Relaxed structures: Ti3Ta3Si4

In Ti3Ta3Si4, one Si atom in 12 (site 3 of 3) was replaced by Ga, In or Sb. All runs used one cell of 30 atoms, in which the atoms and the lattice relaxed.

Ti3Ta3Si4 (C2), relaxed in r2SCAN:
{"group": "C2", "cell": {"a": 9.414, "b": 9.458, "c": 3.439, "beta": 90.0}, "sites": [["Si", "2a", 0, 0.1994, 0], ["Si", "2a", 0, 0.4494, 0], ["Si", "4c", 0.1276, 0.8295, 0.9998], ["Ta", "2b", 0, 0.6538, 0.5], ["Ta", "4c", 0.2495, 0.5773, 0], ["Ti", "2b", 0, 0.9984, 0.5], ["Ti", "4c", 0.1721, 0.3272, 0.5001]]}

Ti3Ta3Si4 (C2), relaxed in PBEsol:
{"group": "C2", "cell": {"a": 9.387, "b": 9.435, "c": 3.403, "beta": 90.0}, "sites": [["Si", "2b", 0, 0.1988, 0.5], ["Si", "2b", 0, 0.4494, 0.5], ["Si", "4c", 0.1282, 0.8297, 0.4998], ["Ta", "2a", 0, 0.654, 0], ["Ta", "4c", 0.2495, 0.5774, 0.5], ["Ti", "2a", 0, 0.9984, 0], ["Ti", "4c", 0.172, 0.327, 0]]}

Ga substituting for Si (site 3 of 3) in Ti3Ta3Si4 (C2), 1 in 12, relaxed in r2SCAN:
30
Lattice="3.4341 -4.7139 4.7472 -3.434 4.7169 4.7502 -6.8674 -4.7134 4.7471" pbc="T T T"
Si -1.697 -1.203 1.621
Ta -3.434 -0.004 3.283
Ta -1.713 -2.351 4.012
Ta 1.717 -2.361 4.036
Ta -5.155 -2.347 4.01
Ta -1.718 2.336 3.983
Ti -3.421 -4.687 4.741
Ti 0 -4.719 4.768
Si -5.148 0.002 5.233
Si -1.724 0.003 5.233
Ga -5.148 -5.931 6.359
Si -1.738 -5.914 6.368
Si -5.151 -3.506 6.371
Si -1.717 -3.508 6.368
Si 1.718 -3.517 6.365
Ti -6.868 -1.62 6.391
Ti -3.436 -1.62 6.391
Ti 0.002 -1.619 6.39
Ti -3.446 1.6 6.392
Si -5.147 0.003 7.601
Si -1.725 0.005 7.602
Ta -6.879 -4.694 8.058
Ta -3.422 -4.688 8.057
Ta -5.153 -2.355 8.767
Ta -1.714 -2.36 8.763
Ti -3.445 -9.407 9.486
Si -5.146 -4.714 9.976
Ti -6.854 -3.116 11.14
Ti -3.434 -3.081 11.14
Si -5.146 -4.715 12.352

Ga substituting for Si (site 3 of 3) in Ti3Ta3Si4 (C2), 1 in 12, relaxed in PBEsol:
30
Lattice="3.3969 -4.7011 4.7357 -3.3969 4.7043 4.7388 -6.7932 -4.7007 4.7356" pbc="T T T"
Si -1.677 -1.205 1.614
Ta -3.397 -0.005 3.274
Ta 1.698 -2.353 4.024
Ta -5.099 -2.34 3.999
Ta -1.695 -2.344 4.001
Ta -1.699 2.33 3.974
Ti -3.384 -4.673 4.729
Ti -0.001 -4.706 4.756
Si -5.092 0.002 5.22
Si -1.706 0.003 5.22
Ga -5.092 -5.919 6.341
Si 1.7 -3.501 6.347
Si -1.721 -5.904 6.35
Si -5.096 -3.492 6.353
Si -1.699 -3.493 6.35
Ti -6.794 -1.615 6.376
Ti -3.399 -1.615 6.377
Ti 0.002 -1.614 6.376
Ti -3.409 1.594 6.377
Si -5.091 0.002 7.588
Si -1.707 0.005 7.589
Ta -6.804 -4.682 8.038
Ta -3.386 -4.675 8.036
Ta -1.695 -2.354 8.74
Ta -5.097 -2.349 8.744
Ti -3.407 -9.381 9.462
Si -5.09 -4.702 9.952
Ti -6.78 -3.11 11.115
Ti -3.397 -3.074 11.114
Si -5.09 -4.703 12.328

In substituting for Si (site 3 of 3) in Ti3Ta3Si4 (C2), 1 in 12, relaxed in r2SCAN:
30
Lattice="3.4424 -4.7389 4.7778 -3.442 4.7473 4.7859 -6.8849 -4.7395 4.7774" pbc="T T T"
Si -1.685 -1.216 1.634
Ta -3.445 -0.013 3.302
Ta -5.171 -2.353 4.029
Ta -1.712 -2.364 4.039
Ta -1.731 2.315 3.951
Ta 1.714 -2.395 4.11
Ti -3.402 -4.651 4.746
Ti -0.004 -4.754 4.804
Si -5.161 -0.004 5.271
Si -1.74 0.001 5.271
In -5.154 -5.984 6.386
Si -1.763 -5.944 6.413
Si 1.716 -3.551 6.403
Si -5.165 -3.458 6.42
Si -1.713 -3.519 6.413
Ti -6.896 -1.624 6.431
Ti -3.437 -1.619 6.436
Ti 0.007 -1.622 6.432
Ti -3.492 1.55 6.438
Si -5.162 -0.001 7.653
Si -1.741 0.006 7.654
Ta -6.916 -4.682 8.145
Ta -3.407 -4.657 8.138
Ta -5.169 -2.36 8.837
Ta -1.712 -2.371 8.824
Ti -3.478 -9.414 9.512
Si -5.147 -4.746 10.039
Ti -6.829 -3.197 11.22
Ti -3.445 -3.089 11.217
Si -5.145 -4.749 12.442

In substituting for Si (site 3 of 3) in Ti3Ta3Si4 (C2), 1 in 12, relaxed in PBEsol:
30
Lattice="3.405 -4.7255 4.7656 -3.4046 4.7343 4.774 -6.8102 -4.7261 4.7651" pbc="T T T"
Si -1.665 -1.218 1.627
Ta -3.408 -0.014 3.292
Ta -1.713 2.31 3.943
Ta -1.692 -2.356 4.027
Ta -5.116 -2.347 4.018
Ta 1.696 -2.386 4.096
Ti -3.366 -4.634 4.734
Ti -0.004 -4.741 4.791
Si -5.105 -0.005 5.257
Si -1.723 0 5.257
In -5.098 -5.969 6.367
Si -1.746 -5.933 6.394
Si -1.694 -3.503 6.394
Si 1.697 -3.535 6.385
Si -5.109 -3.446 6.401
Ti -6.821 -1.619 6.417
Ti -3.401 -1.613 6.422
Ti 0.007 -1.615 6.417
Ti -3.454 1.545 6.423
Si -5.105 -0.002 7.64
Si -1.724 0.006 7.641
Ta -6.839 -4.669 8.124
Ta -3.372 -4.642 8.116
Ta -5.113 -2.354 8.814
Ta -1.692 -2.364 8.801
Ti -3.439 -9.385 9.486
Si -5.089 -4.734 10.014
Ti -6.755 -3.192 11.193
Ti -3.407 -3.081 11.19
Si -5.088 -4.736 12.416

Sb substituting for Si (site 3 of 3) in Ti3Ta3Si4 (C2), 1 in 12, relaxed in r2SCAN:
30
Lattice="3.4673 -4.7335 4.7571 -3.4672 4.7405 4.764 -6.9362 -4.7347 4.757" pbc="T T T"
Si -1.736 -1.215 1.625
Ta -3.471 -0.006 3.297
Ta -1.743 2.318 3.948
Ta -5.201 -2.36 4.013
Ta -1.73 -2.363 4.021
Ta 1.727 -2.394 4.084
Ti -3.428 -4.66 4.746
Ti -0.005 -4.738 4.774
Si -5.205 -0.012 5.243
Si -1.746 -0.007 5.245
Sb -5.2 -5.982 6.362
Si -1.736 -5.939 6.383
Si -1.72 -3.513 6.384
Si 1.72 -3.541 6.377
Si -5.199 -3.408 6.389
Ti -6.956 -1.624 6.402
Ti -3.453 -1.611 6.407
Ti 0.007 -1.622 6.402
Ti -3.531 1.552 6.408
Si -5.207 -0.008 7.623
Si -1.745 -0.003 7.621
Ta -6.969 -4.679 8.093
Ta -3.432 -4.663 8.086
Ta -5.201 -2.367 8.797
Ta -1.729 -2.371 8.788
Ti -3.505 -9.407 9.493
Si -5.187 -4.745 9.992
Ti -6.87 -3.185 11.167
Ti -3.469 -3.104 11.165
Si -5.186 -4.743 12.386

Sb substituting for Si (site 3 of 3) in Ti3Ta3Si4 (C2), 1 in 12, relaxed in PBEsol:
30
Lattice="3.4294 -4.7204 4.7443 -3.4293 4.7283 4.7521 -6.8605 -4.7217 4.7442" pbc="T T T"
Si -1.716 -1.217 1.618
Ta -3.434 -0.007 3.286
Ta -1.725 2.312 3.938
Ta -5.146 -2.353 4.002
Ta -1.71 -2.356 4.009
Ta 1.708 -2.385 4.07
Ti -3.393 -4.644 4.736
Ti -0.005 -4.726 4.761
Si -5.148 -0.013 5.23
Si -1.728 -0.007 5.231
Sb -5.143 -5.97 6.342
Si -1.719 -5.928 6.363
Si -1.701 -3.497 6.365
Si 1.7 -3.526 6.357
Si -5.142 -3.396 6.37
Ti -6.879 -1.618 6.388
Ti -3.415 -1.604 6.394
Ti 0.006 -1.614 6.387
Ti -3.491 1.546 6.393
Si -5.151 -0.008 7.61
Si -1.727 -0.002 7.608
Ta -6.891 -4.665 8.069
Ta -3.396 -4.649 8.061
Ta -5.146 -2.36 8.773
Ta -1.709 -2.364 8.764
Ti -3.464 -9.378 9.469
Si -5.129 -4.732 9.966
Ti -6.797 -3.179 11.139
Ti -3.431 -3.096 11.137
Si -5.128 -4.73 12.36
